Relaxed structures: P-43m Cu3TaSe4(100) on Fd-3m Si(100)

2 cells of Cu3TaSe4(100) on 4 of Si(100), with [01-1] along [011]; the film is strained by −3.4% and −3.4% in the plane and +2.0% along its normal. The learned potential PET-MAD placed the film on the substrate, for up to three pairs of terminations. DFT then relaxed up to 6 Å on each side of the interface, with the rest of the substrate held and the rest of the film rigid, and the same atoms of each slab alone.

The interface (24 Cu, 8 H, 32 Se, 68 Si and 8 Ta atoms), relaxed in r2SCAN+rVV10:
140
Lattice="7.6806 0 0 0 7.6806 0 0 0 60.48" pbc="T T F"
H 1.923 1.66 7.022
H 5.763 1.66 7.022
H 1.923 5.5 7.022
H 5.763 5.5 7.022
H 1.915 3.691 8.172
H 5.755 3.691 8.172
H 1.915 7.531 8.172
H 5.755 7.531 8.172
Si 1.92 2.223 8.395
Si 5.76 2.223 8.395
Si 1.92 6.063 8.395
Si 5.76 6.063 8.395
Si 3.839 1.895 9.687
Si 7.679 1.895 9.687
Si 3.839 5.736 9.687
Si 7.679 5.736 9.687
Si 0 3.818 11.043
Si 3.841 3.818 11.043
Si 0 7.658 11.043
Si 3.841 7.658 11.043
Si 1.92 0.002 12.399
Si 5.76 0.002 12.399
Si 1.92 3.842 12.399
Si 5.76 3.842 12.399
Si 1.92 1.92 13.754
Si 5.76 1.92 13.754
Si 1.92 5.76 13.754
Si 5.76 5.76 13.754
Si 0 1.92 15.111
Si 3.84 1.92 15.111
Si 0 5.76 15.111
Si 3.84 5.76 15.111
Si 0 0 16.469
Si 3.84 0 16.469
Si 0 3.84 16.469
Si 3.84 3.84 16.469
Si 1.92 0 17.827
Si 5.76 0 17.827
Si 1.92 3.84 17.827
Si 5.76 3.84 17.827
Si 1.92 1.92 19.185
Si 5.76 1.92 19.185
Si 1.92 5.76 19.185
Si 5.76 5.76 19.185
Si 0 1.92 20.542
Si 3.84 1.92 20.542
Si 0 5.76 20.542
Si 3.84 5.76 20.542
Si 0 0 21.9
Si 3.84 0 21.9
Si 0 3.84 21.9
Si 3.84 3.84 21.9
Si 1.92 0 23.258
Si 5.76 0 23.258
Si 1.92 3.84 23.258
Si 5.76 3.84 23.258
Si 1.92 1.92 24.616
Si 5.76 1.92 24.616
Si 1.92 5.76 24.616
Si 5.76 5.76 24.616
Si 3.85 1.89 25.913
Si 3.85 5.787 25.913
Si 7.671 1.907 26.036
Si 7.671 5.771 26.036
Si 3.939 3.839 27.161
Si 3.81 7.678 27.288
Si 7.662 3.839 27.415
Si 7.658 7.679 27.475
Si 2.063 3.839 28.494
Si 5.648 7.678 28.75
Si 5.691 3.838 28.764
Si 1.964 7.678 28.787
Si 2.634 1.993 29.822
Si 2.632 5.683 29.825
Si 4.986 1.919 29.933
Si 4.985 5.757 29.932
Cu 1.865 3.835 31.195
Se 5.299 1.976 32.409
Se 5.292 5.689 32.407
Se 1.394 1.879 32.508
Se 1.386 5.786 32.51
Cu 3.379 1.953 33.888
Cu 3.372 5.718 33.888
Ta 5.285 7.672 33.91
Cu 7.125 1.934 34.02
Ta 1.356 3.832 34.015
Cu 7.115 5.72 34.02
Se 3.304 7.676 35.332
Se 3.373 3.835 35.392
Se 7.236 7.667 35.387
Se 7.06 3.828 35.464
Cu 1.403 3.831 36.812
Cu 5.241 7.671 36.784
Se 1.414 1.866 38.199
Se 5.262 1.956 38.198
Se 5.254 5.706 38.199
Se 1.421 5.796 38.198
Cu 3.337 1.913 39.651
Cu 7.178 1.908 39.662
Ta 1.414 3.832 39.654
Cu 3.338 5.748 39.662
Cu 7.177 5.753 39.651
Ta 5.254 7.672 39.654
Se 3.38 3.824 41.111
Se 7.13 3.834 41.11
Se 3.29 7.674 41.11
Se 7.221 7.665 41.111
Cu 1.416 3.828 42.521
Cu 5.256 7.669 42.521
Se 1.414 1.866 43.931
Se 5.262 1.956 43.931
Se 5.254 5.706 43.931
Se 1.421 5.796 43.931
Cu 3.337 1.913 45.383
Cu 7.178 1.908 45.394
Ta 1.414 3.832 45.386
Cu 3.338 5.748 45.394
Cu 7.177 5.753 45.383
Ta 5.254 7.672 45.386
Se 3.38 3.824 46.843
Se 7.13 3.834 46.842
Se 3.29 7.674 46.842
Se 7.221 7.665 46.843
Cu 1.416 3.828 48.253
Cu 5.256 7.669 48.253
Se 5.254 1.97 49.612
Se 5.251 5.693 49.617
Se 1.413 1.874 49.692
Se 1.412 5.788 49.687
Ta 5.252 7.674 51.04
Cu 3.379 1.962 51.103
Cu 7.13 1.96 51.107
Cu 3.374 5.71 51.106
Cu 7.13 5.708 51.102
Ta 1.411 3.833 51.179
Se 3.248 7.674 52.53
Se 7.257 7.669 52.528
Se 3.365 3.833 52.593
Se 7.138 3.833 52.594
Cu 5.253 7.644 53.654

The strained slab of P-43m Cu3TaSe4(100) alone (24 Cu, 32 Se and 8 Ta atoms), relaxed in r2SCAN+rVV10:
64
Lattice="7.6806 0 0 0 7.6806 0 0 0 35.84" pbc="T T F"
Cu 1.436 3.827 6.796
Se 5.301 1.943 7.839
Se 5.308 5.705 7.838
Se 1.461 1.823 7.918
Se 1.468 5.83 7.922
Ta 5.305 7.665 9.249
Cu 3.437 1.955 9.336
Cu 7.171 1.96 9.335
Cu 3.447 5.688 9.34
Cu 7.179 5.7 9.333
Ta 1.466 3.825 9.41
Se 3.347 7.663 10.738
Se 7.259 7.67 10.741
Se 3.441 3.82 10.84
Se 7.164 3.83 10.832
Cu 1.456 3.829 12.218
Cu 5.3 7.673 12.164
Se 1.46 1.863 13.589
Se 5.308 1.953 13.589
Se 5.301 5.704 13.589
Se 1.468 5.793 13.589
Cu 3.383 1.91 15.041
Ta 1.46 3.829 15.044
Cu 7.224 5.751 15.041
Ta 5.301 7.669 15.044
Cu 7.225 1.905 15.053
Cu 3.385 5.745 15.053
Se 3.427 3.821 16.501
Se 7.177 3.831 16.5
Se 3.337 7.671 16.5
Se 7.267 7.662 16.501
Cu 1.463 3.825 17.911
Cu 5.303 7.666 17.911
Se 1.46 1.863 19.322
Se 5.308 1.953 19.321
Se 5.301 5.704 19.322
Se 1.468 5.793 19.321
Cu 3.383 1.91 20.773
Cu 7.225 1.905 20.785
Ta 1.46 3.829 20.777
Cu 3.385 5.745 20.785
Cu 7.224 5.751 20.773
Ta 5.301 7.669 20.777
Se 3.427 3.821 22.234
Se 7.177 3.831 22.233
Se 3.337 7.671 22.233
Se 7.267 7.662 22.234
Cu 1.463 3.825 23.643
Cu 5.303 7.666 23.643
Se 5.301 1.967 25.002
Se 5.298 5.69 25.008
Se 1.46 1.872 25.082
Se 1.459 5.785 25.078
Ta 5.298 7.671 26.43
Cu 3.426 1.96 26.494
Cu 7.176 1.957 26.497
Cu 3.42 5.707 26.497
Cu 7.177 5.705 26.493
Ta 1.458 3.831 26.57
Se 3.294 7.671 27.921
Se 7.304 7.666 27.918
Se 3.412 3.83 27.983
Se 7.184 3.83 27.985
Cu 5.299 7.641 29.044
